Relaxed structures from a DFT study of a vacancy of As next to a vacancy of Ga in GaAs (F-43m)

They can include metastable forms and reference structures, such as a clean host or a free molecule. Learned potentials proposed many of the starting structures, and made any amorphous part.

A periodic cell (127 As and 127 Ga atoms), relaxed in DD-r2SCAN (8.6% exact exchange):
254
Lattice="-11.3151 11.3151 11.3151 11.3151 -11.3151 11.3151 11.3151 11.3151 -11.3151" pbc="T T T"
Ga 11.389 8.571 -8.571
Ga 8.57 11.39 -8.571
As 7.077 7.077 -7.077
As 12.716 7.093 -7.093
As 9.906 9.907 -7.111
As 7.093 12.717 -7.093
Ga 5.666 5.666 -5.666
Ga 11.323 5.673 -5.673
Ga 16.966 5.656 -5.655
Ga 8.506 8.506 -5.687
Ga 14.137 8.475 -5.664
Ga 5.672 11.324 -5.673
Ga 11.303 11.304 -5.678
Ga 8.474 14.138 -5.664
Ga 5.655 16.967 -5.655
As 9.899 7.077 -4.254
As 7.077 9.9 -4.254
As 7.072 4.245 -4.245
As 12.727 4.248 -4.248
As 18.377 4.236 -4.236
As 4.245 7.072 -4.245
As 15.554 7.068 -4.24
As 12.724 9.897 -4.25
As 4.247 12.728 -4.248
As 9.896 12.724 -4.25
As 7.067 15.555 -4.24
As 4.236 18.378 -4.236
Ga 5.701 2.814 -2.814
Ga 11.324 2.83 -2.83
Ga 16.982 2.805 -2.805
Ga 14.146 5.649 -2.826
Ga 2.814 5.702 -2.814
Ga 8.498 5.663 -2.834
Ga 5.662 8.498 -2.834
Ga 11.316 8.484 -2.835
Ga 2.829 11.325 -2.83
Ga 8.484 11.316 -2.835
Ga 5.649 14.146 -2.826
Ga 2.805 16.982 -2.805
As 7.104 1.411 -1.411
As 12.733 1.413 -1.413
As 18.401 1.403 -1.403
As 9.907 4.247 -1.416
As 15.558 4.236 -1.412
As 4.254 4.255 -1.437
As 1.411 7.104 -1.411
As 7.079 7.08 -1.422
As 12.729 7.07 -1.417
As 4.247 9.908 -1.416
As 9.899 9.9 -1.418
As 1.412 12.733 -1.413
As 7.069 12.729 -1.417
As 4.235 15.559 -1.412
As 1.403 18.402 -1.403
Ga 5.68 0.015 -0.015
Ga 11.32 0 0
Ga 16.992 -0.011 0.012
Ga 8.506 2.839 0.009
Ga 14.151 2.821 0.008
Ga 16.969 5.643 0.009
Ga 0.014 5.681 -0.015
Ga 5.685 5.686 0.019
Ga 11.321 5.66 0.003
Ga 2.839 8.506 0.009
Ga 8.492 8.493 0.005
Ga 14.143 8.481 -0.003
Ga -0.001 11.32 0
Ga 5.66 11.322 0.003
Ga 8.481 14.143 -0.003
Ga 2.82 14.152 0.008
Ga -0.012 16.993 0.012
Ga 5.643 16.97 0.009
Ga 19.82 2.714 0.126
Ga 2.714 19.82 0.126
Ga 3.106 3.107 0.335
As 1.265 -1.244 1.244
As -1.244 1.266 1.244
As 7.059 -1.419 1.419
As 12.733 -1.415 1.415
As 18.426 -1.408 1.408
As 9.904 1.411 1.418
As 15.564 1.409 1.418
As 7.074 4.239 1.421
As 12.729 4.239 1.415
As 18.382 4.236 1.415
As -1.419 7.06 1.419
As 4.239 7.075 1.421
As 9.9 7.072 1.417
As 15.554 7.07 1.414
As 1.41 9.905 1.418
As 7.071 9.901 1.417
As 12.725 9.897 1.41
As -1.416 12.734 1.415
As 4.239 12.73 1.415
As 9.896 12.726 1.41
As 1.409 15.565 1.418
As 7.069 15.555 1.414
As -1.409 18.427 1.408
As 4.236 18.382 1.415
As 4.245 1.345 1.472
As 1.344 4.246 1.472
Ga 5.634 -2.837 2.837
Ga 11.31 -2.822 2.822
Ga 17.001 -2.809 2.809
Ga 2.714 -0.126 2.81
Ga 8.481 -0.002 2.826
Ga 14.15 0.001 2.831
Ga -0.126 2.714 2.81
Ga 11.317 2.828 2.834
Ga 16.978 2.823 2.84
Ga -2.837 5.635 2.837
Ga 14.146 5.65 2.829
Ga 8.489 5.661 2.839
Ga -0.003 8.482 2.826
Ga 5.661 8.49 2.839
Ga 11.312 8.489 2.833
Ga -2.823 11.31 2.822
Ga 2.828 11.318 2.834
Ga 8.489 11.313 2.833
Ga 5.649 14.147 2.829
Ga 0.001 14.15 2.831
Ga -2.809 17.002 2.809
Ga 2.822 16.979 2.84
Ga 5.671 2.828 2.857
Ga 2.828 5.672 2.857
As 7.067 -4.244 4.245
As 12.737 -4.235 4.235
As 4.236 -1.415 4.248
As 9.897 -1.414 4.244
As 15.569 -1.415 4.238
As 1.403 1.403 4.228
As 12.731 1.414 4.245
As -1.416 4.236 4.248
As 9.9 4.24 4.246
As 15.554 4.239 4.248
As -4.245 7.068 4.244
As 7.07 7.071 4.247
As 12.718 7.059 4.239
As -1.415 9.898 4.244
As 4.239 9.901 4.246
As -4.236 12.737 4.235
As 1.414 12.732 4.245
As 7.058 12.719 4.239
As -1.416 15.569 4.238
As 4.239 15.555 4.248
As 7.076 1.404 4.257
As 4.236 4.236 4.253
As 1.403 7.077 4.257
As 9.896 9.896 4.256
Ga 11.296 -5.629 5.629
Ga 2.805 2.805 5.648
Ga 14.143 8.459 5.644
Ga -5.63 11.296 5.629
Ga 8.458 14.143 5.644
Ga 8.476 -2.825 5.654
Ga 14.149 -2.817 5.653
Ga 5.643 -0.009 5.661
Ga 11.311 0.007 5.655
Ga 8.485 2.832 5.665
Ga 14.14 2.831 5.666
Ga -0.01 5.643 5.661
Ga 5.655 5.656 5.664
Ga 11.305 5.655 5.672
Ga -2.826 8.476 5.654
Ga 2.831 8.486 5.665
Ga 8.478 8.478 5.68
Ga 0.006 11.312 5.655
Ga 5.654 11.306 5.672
Ga -2.817 14.15 5.653
Ga 2.831 14.141 5.666
As 12.752 -7.06 7.06
As 9.893 -4.24 7.076
As 7.069 -1.414 7.076
As 12.731 -1.407 7.068
As 4.235 1.412 7.071
As 9.9 1.415 7.076
As 1.412 4.236 7.071
As 7.067 4.24 7.076
As 12.727 4.244 7.08
As -1.415 7.07 7.076
As 4.239 7.068 7.076
As 9.899 7.067 7.079
As 12.659 9.844 7.069
As -4.241 9.894 7.076
As 1.414 9.9 7.076
As 7.066 9.9 7.079
As -1.408 12.731 7.068
As 4.243 12.727 7.08
As 9.843 12.66 7.069
As -7.061 12.752 7.06
Ga 10.979 -8.208 8.208
Ga -8.209 10.98 8.208
Ga 8.458 -5.643 8.487
Ga 5.649 -2.829 8.483
Ga 11.306 -2.809 8.476
Ga 2.82 -0.008 8.479
Ga 8.481 0.003 8.487
Ga -0.008 2.821 8.479
Ga 5.649 2.826 8.484
Ga 11.307 2.836 8.495
Ga -2.83 5.65 8.483
Ga 2.825 5.649 8.484
Ga 8.474 5.664 8.492
Ga -5.644 8.459 8.487
Ga 0.002 8.481 8.487
Ga 5.663 8.475 8.492
Ga -2.809 11.306 8.476
Ga 2.836 11.307 8.495
Ga 11.189 8.505 8.601
Ga 8.505 11.189 8.601
As 7.058 -4.238 9.912
As 4.239 -1.415 9.9
As 9.896 -1.41 9.904
As 1.412 1.413 9.897
As 7.069 1.417 9.901
As -1.415 4.239 9.9
As 4.248 4.248 9.903
As 9.896 4.25 9.906
As -4.239 7.059 9.912
As 1.416 7.07 9.901
As 7.093 7.093 9.914
As -1.411 9.897 9.904
As 4.249 9.897 9.906
As 9.843 -7.069 9.97
As -7.07 9.844 9.97
As 10.071 10.071 10.05
Ga 8.57 8.571 11.241
Ga 8.489 -2.833 11.318
Ga -0.001 0 11.31
Ga 5.66 -0.003 11.308
Ga 2.829 2.83 11.305
Ga 8.484 2.835 11.314
Ga -0.004 5.66 11.308
Ga 5.672 5.673 11.306
Ga -2.834 8.489 11.318
Ga 2.835 8.484 11.314
As 7.071 -1.417 12.729
As 4.247 1.416 12.722
As 1.416 4.247 12.722
As 7.077 4.254 12.731
As -1.418 7.072 12.729
As 4.254 7.077 12.731
Ga 5.661 -2.839 14.14
Ga 2.839 -0.009 14.124
Ga -0.009 2.839 14.124
Ga 5.662 2.835 14.132
Ga -2.839 5.661 14.14
Ga 2.834 5.663 14.132
As 1.411 1.411 15.526
As 4.239 -1.421 15.555
As -1.422 4.239 15.555
As 4.245 4.245 15.558
Ga 0.014 0.015 16.949
Ga 2.814 2.814 16.928

A periodic cell (127 As and 127 Ga atoms, charge -2), relaxed in DD-r2SCAN (8.6% exact exchange):
254
Lattice="-11.3151 11.3151 11.3151 11.3151 -11.3151 11.3151 11.3151 11.3151 -11.3151" pbc="T T T"
As 9.913 9.908 -7.124
Ga 8.518 8.515 -5.696
Ga 11.31 11.316 -5.701
Ga 8.48 14.146 -5.68
As 4.258 7.079 -4.256
As 9.898 7.076 -4.255
As 7.083 9.904 -4.259
As 12.72 9.901 -4.259
As 12.727 4.244 -4.242
As 7.063 15.561 -4.247
Ga 11.315 2.829 -2.827
Ga 16.975 2.848 -2.824
Ga 2.844 5.657 -2.836
Ga 8.486 5.661 -2.84
Ga 14.144 5.661 -2.83
Ga 5.672 8.493 -2.841
Ga 11.315 8.489 -2.841
Ga 2.835 11.316 -2.835
Ga 8.487 11.325 -2.842
Ga 5.643 14.159 -2.828
As 7.055 1.416 -1.412
As 12.733 1.416 -1.409
As 18.399 1.467 -1.354
As 4.224 4.23 -1.406
As 9.897 4.243 -1.415
As 15.558 4.254 -1.402
As 1.421 7.071 -1.415
As 7.071 7.07 -1.416
As 12.726 7.075 -1.413
As 4.25 9.9 -1.419
As 9.9 9.905 -1.419
As 1.416 12.724 -1.416
As 7.068 12.736 -1.418
As 4.221 15.575 -1.413
As 1.375 18.43 -1.366
Ga 2.743 2.756 -0.076
Ga 11.313 0.001 0.004
Ga 8.474 2.826 -0.004
Ga 14.161 2.818 0.011
Ga 0.008 5.646 0.01
Ga 5.646 5.646 -0.01
Ga 11.318 5.652 0.001
Ga 2.835 8.483 -0.003
Ga 8.491 8.482 -0.005
Ga 14.138 8.489 0.007
Ga 0.001 11.312 0.002
Ga 5.665 11.312 -0.002
Ga 2.833 14.138 0.002
Ga 0.027 16.962 0.029
Ga 5.644 16.981 0.008
Ga 2.754 19.871 0.102
As 1.248 21.363 1.249
As 12.738 -1.411 1.412
As 4.199 1.41 1.405
As 9.897 1.418 1.418
As 15.595 1.401 1.407
As 1.408 4.218 1.41
As 7.062 4.238 1.416
As 12.737 4.242 1.423
As -1.416 7.071 1.423
As 4.241 7.065 1.416
As 9.901 7.067 1.418
As 15.546 7.079 1.43
As 1.416 9.896 1.417
As 7.078 9.896 1.416
As -1.417 12.724 1.417
As 4.251 12.723 1.416
As 1.43 15.534 1.431
As -1.367 18.43 1.376
As 4.233 18.39 1.411
Ga 2.739 -0.078 2.74
Ga 19.891 0.08 2.722
Ga -0.077 2.756 2.745
Ga 5.639 -2.83 2.83
Ga 11.32 -2.826 2.825
Ga 8.474 -0.009 2.819
Ga 14.17 0.001 2.822
Ga 5.625 2.805 2.804
Ga 11.314 2.832 2.838
Ga 16.99 2.832 2.838
Ga 2.808 5.634 2.81
Ga 8.481 5.647 2.829
Ga -2.837 5.657 2.845
Ga -0.005 8.483 2.836
Ga 5.66 8.476 2.826
Ga 11.311 8.483 2.839
Ga -2.837 11.316 2.836
Ga 2.828 11.315 2.83
Ga 8.493 11.31 2.833
Ga 0.001 14.138 2.835
Ga 5.659 14.147 2.831
Ga 2.834 16.98 2.836
Ga 0.101 19.871 2.756
Ga 14.135 5.668 2.854
As 7.072 -4.238 4.243
As 4.218 -1.405 4.22
As 9.901 -1.414 4.238
As 15.629 -1.422 4.179
As 1.403 1.41 4.201
As 7.058 1.404 4.229
As 12.74 1.412 4.24
As 18.409 1.396 4.213
As -1.408 4.23 4.225
As 4.232 4.234 4.233
As 15.555 4.245 4.249
As 1.415 7.065 4.243
As 4.242 9.892 4.244
As 7.081 12.733 4.247
As -1.415 15.575 4.222
As 4.248 15.556 4.25
As 1.41 18.39 4.235
As 9.899 4.249 4.26
As -4.257 7.079 4.26
As 7.07 7.064 4.25
As 12.714 7.084 4.276
As -1.42 9.9 4.252
As 9.901 9.9 4.255
As 1.415 12.723 4.253
Ga 2.828 -2.83 5.641
Ga 14.191 -2.82 5.617
Ga 5.638 -0.014 5.639
Ga 16.991 0.009 5.633
Ga 2.802 2.805 5.626
Ga 8.478 2.806 5.643
Ga -0.012 5.646 5.648
Ga 5.647 5.635 5.649
Ga 5.645 11.326 5.647
Ga -2.83 14.159 5.645
Ga 0.006 16.981 5.645
Ga 5.659 -5.651 5.661
Ga 11.334 -5.65 5.666
Ga 8.489 -2.829 5.659
Ga 11.323 -0.004 5.653
Ga 14.14 2.837 5.666
Ga 11.301 5.677 5.696
Ga 16.948 5.674 5.676
Ga -2.843 8.493 5.674
Ga 2.825 8.476 5.662
Ga 8.515 8.454 5.662
Ga -0.004 11.312 5.666
Ga 11.324 11.269 5.716
Ga 2.83 14.147 5.661
Ga 14.024 8.517 5.79
As 12.754 -1.419 7.05
As 7.079 -7.055 7.081
As 12.73 -7.066 7.077
As 4.241 -4.238 7.073
As 9.906 -4.239 7.074
As 7.066 -1.414 7.067
As -1.414 1.416 7.056
As 4.227 1.404 7.06
As 9.902 1.406 7.069
As 15.563 1.412 7.064
As 1.414 4.238 7.063
As 7.053 4.204 7.055
As 12.722 4.247 7.086
As -1.417 7.07 7.073
As 4.248 7.064 7.072
As 9.892 7.085 7.135
As 15.529 7.088 7.099
As -4.26 9.904 7.085
As 1.415 9.896 7.079
As 7.061 9.87 7.063
As -1.419 12.736 7.07
As 4.246 12.733 7.082
As -4.249 15.561 7.065
As 12.558 9.869 7.288
Ga 8.272 11.563 8.274
Ga 8.51 -5.658 8.511
Ga 5.658 -2.829 8.49
Ga 11.333 -2.829 8.482
Ga 2.818 -0.009 8.476
Ga 8.484 -0.007 8.485
Ga -0.005 2.826 8.476
Ga 5.641 2.806 8.48
Ga 11.304 2.829 8.494
Ga 2.828 5.647 8.482
Ga 8.453 5.623 8.455
Ga -2.841 5.661 8.488
Ga 14.09 5.702 8.514
Ga -5.697 8.515 8.52
Ga -0.006 8.482 8.493
Ga 5.66 8.454 8.516
Ga -2.843 11.325 8.489
Ga 2.832 11.31 8.494
Ga -5.681 14.146 8.482
Ga 11.431 -8.508 8.601
Ga 10.941 8.551 8.885
As 9.91 -7.074 9.911
As 7.072 -4.239 9.908
As 4.237 -1.414 9.902
As 9.901 -1.42 9.903
As 1.416 1.418 9.898
As 7.068 1.406 9.904
As -1.416 4.243 9.899
As 4.259 4.249 9.9
As 9.901 4.249 9.903
As -4.256 7.076 9.9
As 1.417 7.067 9.903
As 7.134 7.085 9.894
As -7.126 9.908 9.915
As -1.42 9.905 9.902
As 4.253 9.9 9.903
As 12.552 -10.05 10.067
Ga 8.884 8.551 10.943
Ga 5.664 -5.65 11.336
Ga 8.48 -2.829 11.334
Ga 0.002 0.001 11.315
Ga 5.651 -0.004 11.324
Ga -2.829 2.829 11.317
Ga 2.836 2.832 11.316
Ga 8.493 2.829 11.306
Ga 0 5.652 11.319
Ga 5.694 5.677 11.303
Ga -2.843 8.489 11.316
Ga 2.838 8.483 11.313
Ga -5.702 11.316 11.312
Ga 5.714 11.269 11.325
Ga 8.599 -8.507 11.433
As 10.065 -10.051 12.554
As 7.286 9.869 12.56
As 7.075 -7.066 12.732
As 1.41 -1.411 12.74
As -1.411 1.416 12.734
As 4.238 1.412 12.742
As -4.243 4.244 12.728
As 1.422 4.242 12.738
As 7.085 4.247 12.723
As -1.415 7.075 12.727
As 4.275 7.084 12.716
As -4.26 9.901 12.722
As 7.048 -1.419 12.755
Ga 5.788 8.517 14.025
Ga 5.665 2.837 14.141
Ga -2.831 5.661 14.145
Ga 2.852 5.668 14.136
Ga 8.513 5.702 14.092
Ga 5.615 -2.82 14.192
Ga 2.82 0.001 14.171
Ga 0.009 2.818 14.162
As 1.428 7.079 15.548
As 7.097 7.088 15.531
As 4.178 -1.422 15.63
As 1.405 1.401 15.597
As 7.062 1.412 15.565
As 4.248 4.245 15.557
As -1.404 4.254 15.56
Ga 5.675 5.674 16.949
Ga 5.632 0.009 16.992
Ga -2.826 2.848 16.976
Ga 2.837 2.832 16.992
As 4.212 1.396 18.41
As -1.356 1.467 18.4
Ga 2.721 0.08 19.893

A periodic cell (127 As and 127 Ga atoms, charge +1, net moment 1 μB), relaxed in r2SCAN:
254
Lattice="-11.3357 11.3357 11.3357 11.3357 -11.3357 11.3357 11.3357 11.3357 -11.3357" pbc="T T T"
Ga 11.329 11.33 -11.329
Ga 11.334 8.504 -8.501
Ga 8.501 11.333 -8.501
As 12.769 7.094 -7.095
As 9.922 9.923 -7.078
As 7.093 12.763 -7.089
Ga 8.487 8.486 -5.701
Ga 8.507 14.158 -5.643
As 12.764 4.257 -4.251
As 9.979 7.156 -4.265
As 7.148 9.962 -4.255
As 9.916 12.731 -4.225
As 4.254 12.759 -4.247
As 7.086 15.578 -4.239
Ga 8.823 5.401 -3.133
Ga 5.38 8.819 -3.12
Ga 17.005 2.838 -2.833
Ga 14.177 5.681 -2.828
Ga 5.688 14.151 -2.812
Ga 2.841 16.999 -2.83
Ga 11.331 8.624 -2.746
Ga 8.608 11.283 -2.707
As 12.762 1.415 -1.407
As 18.42 1.419 -1.417
As 4.229 4.239 -1.445
As 9.958 4.248 -1.369
As 15.591 4.258 -1.416
As 12.763 7.108 -1.431
As 4.245 9.962 -1.352
As 7.102 12.724 -1.398
As 1.411 12.763 -1.408
As 4.261 15.578 -1.414
As 1.422 18.418 -1.416
As 9.783 9.715 -1.25
Ga 11.261 11.257 -0.066
Ga 11.332 0.003 0.001
Ga 16.999 0.009 -0.005
Ga 2.801 2.807 0.021
Ga 8.486 2.808 -0.014
Ga 19.831 2.831 0.004
Ga 14.167 2.856 0
Ga 11.335 5.771 0.033
Ga 2.799 8.486 -0.013
Ga -0.001 11.333 0.001
Ga 8.515 14.148 0.015
Ga 2.858 14.158 0.007
Ga 0.01 16.999 -0.002
Ga 2.834 19.831 0.005
Ga 5.793 11.283 0.108
Ga 5.367 5.401 0.323
As 7.25 9.715 1.283
As 1.418 -1.417 1.419
As 7.088 -1.421 1.42
As 12.75 -1.413 1.416
As 18.419 -1.411 1.412
As -1.419 1.417 1.42
As 4.251 1.415 1.423
As 9.919 1.429 1.419
As 15.581 1.428 1.417
As 1.408 4.255 1.426
As 12.743 4.278 1.415
As -1.424 7.086 1.425
As 9.852 7.189 1.352
As 1.422 9.923 1.422
As 4.275 12.731 1.416
As 9.914 12.71 1.414
As -1.416 12.753 1.417
As 1.428 15.58 1.416
As 7.089 15.576 1.419
As -1.41 18.422 1.412
As 7.131 4.248 1.457
As 4.235 7.156 1.479
Ga 5.669 -2.838 2.837
Ga 2.828 -0.005 2.845
Ga 8.501 0.003 2.831
Ga 14.161 0.014 2.827
Ga -0.007 2.829 2.846
Ga 16.999 2.843 2.833
Ga 11.332 2.862 2.832
Ga -2.837 5.663 2.845
Ga 14.168 5.682 2.837
Ga 8.533 5.771 2.835
Ga -0.001 8.504 2.834
Ga 11.306 8.509 2.806
Ga 5.754 8.624 2.83
Ga -2.828 11.33 2.829
Ga 2.85 11.341 2.841
Ga 8.434 11.257 2.761
Ga 0.01 14.165 2.828
Ga 5.675 14.157 2.841
Ga 2.845 16.996 2.83
Ga 5.656 2.817 2.867
Ga 2.809 5.666 2.867
As 4.256 -1.417 4.25
As 9.917 -1.413 4.25
As 15.585 -1.408 4.245
As 12.747 1.43 4.247
As 9.915 4.278 4.243
As 12.742 7.095 4.242
As 9.912 9.933 4.24
As 7.095 12.729 4.233
As -1.41 15.591 4.244
As 1.415 1.417 4.255
As 7.093 1.415 4.262
As -1.42 4.244 4.264
As 4.249 4.257 4.264
As 15.585 4.256 4.253
As -4.251 7.082 4.258
As 1.405 7.094 4.269
As 7.069 7.109 4.263
As -1.417 9.919 4.254
As 4.246 9.923 4.266
As 1.42 12.753 4.251
As 4.257 15.585 4.251
Ga 14.134 -2.814 5.634
Ga -2.814 14.143 5.636
Ga 0.031 17.001 5.644
Ga 5.67 -5.669 5.669
Ga 2.842 -2.829 5.674
Ga 8.494 -2.831 5.663
Ga 0.005 0.005 5.686
Ga 5.663 0 5.676
Ga 11.327 0.014 5.66
Ga 17 0.025 5.652
Ga 2.829 2.832 5.678
Ga 14.167 2.842 5.667
Ga 8.5 2.856 5.667
Ga -5.666 5.664 5.677
Ga -0.005 5.661 5.68
Ga 5.673 5.681 5.676
Ga 11.338 5.682 5.668
Ga -2.83 8.495 5.669
Ga 2.839 8.507 5.678
Ga 8.514 8.514 5.664
Ga -5.668 11.329 5.669
Ga 0.009 11.331 5.664
Ga 5.671 11.346 5.666
Ga 11.327 11.332 5.66
Ga 2.842 14.168 5.665
Ga 8.495 14.154 5.654
As 9.909 -4.253 7.078
As 15.563 -4.28 7.062
As 4.258 -4.249 7.084
As 1.43 -1.412 7.081
As 7.084 -1.416 7.086
As 12.746 -1.408 7.085
As 4.254 1.421 7.089
As 9.917 1.428 7.081
As 1.415 4.249 7.092
As 7.084 4.258 7.09
As 12.753 4.256 7.085
As -1.419 7.082 7.092
As 4.249 7.087 7.093
As 9.921 7.091 7.089
As 15.584 7.083 7.084
As -4.251 9.913 7.084
As 1.414 9.919 7.092
As 7.086 9.923 7.084
As -1.412 12.751 7.086
As 4.253 12.757 7.089
As -4.281 15.575 7.064
As 7.087 15.58 7.078
Ga 11.323 -8.502 8.501
Ga 8.493 -5.67 8.499
Ga 14.115 -5.652 8.513
Ga 5.664 -2.828 8.507
Ga 11.311 -2.823 8.489
Ga 2.83 0.01 8.507
Ga 8.495 0.009 8.498
Ga 14.152 0.025 8.5
Ga 0.005 2.822 8.511
Ga 5.667 2.839 8.504
Ga 11.333 2.843 8.499
Ga -2.829 5.659 8.512
Ga 2.834 5.666 8.506
Ga 8.506 5.675 8.502
Ga -5.667 8.495 8.504
Ga 0.002 8.498 8.505
Ga 5.672 8.508 8.499
Ga 11.341 8.502 8.504
Ga -8.502 11.329 8.503
Ga -2.824 11.317 8.494
Ga 2.84 11.335 8.498
Ga 8.501 11.337 8.5
Ga -5.655 14.129 8.516
Ga 0.032 14.153 8.491
As 9.909 -7.087 9.919
As 7.083 -4.25 9.918
As 12.714 -4.247 9.921
As 4.248 -1.413 9.922
As 9.912 -1.411 9.919
As 1.397 1.393 9.931
As 7.083 1.419 9.92
As -1.416 4.241 9.925
As 4.243 4.244 9.922
As 9.919 4.254 9.921
As -4.251 7.08 9.92
As 1.414 7.082 9.921
As 7.083 7.086 9.918
As -7.087 9.913 9.92
As -1.415 9.915 9.923
As 4.25 9.92 9.92
As 9.919 9.919 9.918
As -4.25 12.724 9.922
Ga 5.667 -5.661 11.342
Ga 11.311 -5.677 11.346
Ga 2.829 -2.821 11.35
Ga 8.496 -2.834 11.336
Ga 5.665 0.001 11.336
Ga 2.818 2.818 11.331
Ga 8.504 2.831 11.331
Ga -5.659 5.659 11.342
Ga -0.002 5.66 11.335
Ga 5.663 5.666 11.328
Ga -2.835 8.496 11.336
Ga 2.828 8.504 11.329
Ga 8.501 8.502 11.331
Ga -5.678 11.317 11.347
As 1.405 -1.403 12.747
As 7.084 4.249 12.745
As 4.243 7.083 12.745
As 7.085 -7.082 12.755
As 4.253 -4.244 12.756
As 7.083 -1.417 12.755
As 4.247 1.416 12.753
As 1.409 4.238 12.753
As -7.079 7.082 12.752
As -1.419 7.08 12.752
Ga 8.511 5.659 14.147
Ga 5.653 8.512 14.146
Ga 5.668 -2.834 14.177
Ga 2.825 -0.004 14.163
Ga -0.018 2.806 14.154
Ga 5.666 2.833 14.158
Ga -2.836 5.66 14.17
Ga 2.826 5.663 14.156
Ga -0.01 8.507 14.161
As 7.085 7.089 15.549
As 4.248 -1.414 15.587
As 1.415 1.416 15.586
As 7.077 1.411 15.578
As -1.418 4.238 15.58
As 4.246 4.249 15.582
As -4.25 7.082 15.585
As 1.404 7.076 15.575
Ga 2.829 -2.83 17
Ga 2.827 2.831 16.999
Ga -0.015 5.663 16.997
Ga 5.677 5.684 16.95
As 1.416 -1.414 18.419
As -1.418 1.416 18.418
As 4.249 1.419 18.42
As 1.411 4.249 18.417
As 1.407 1.411 21.249
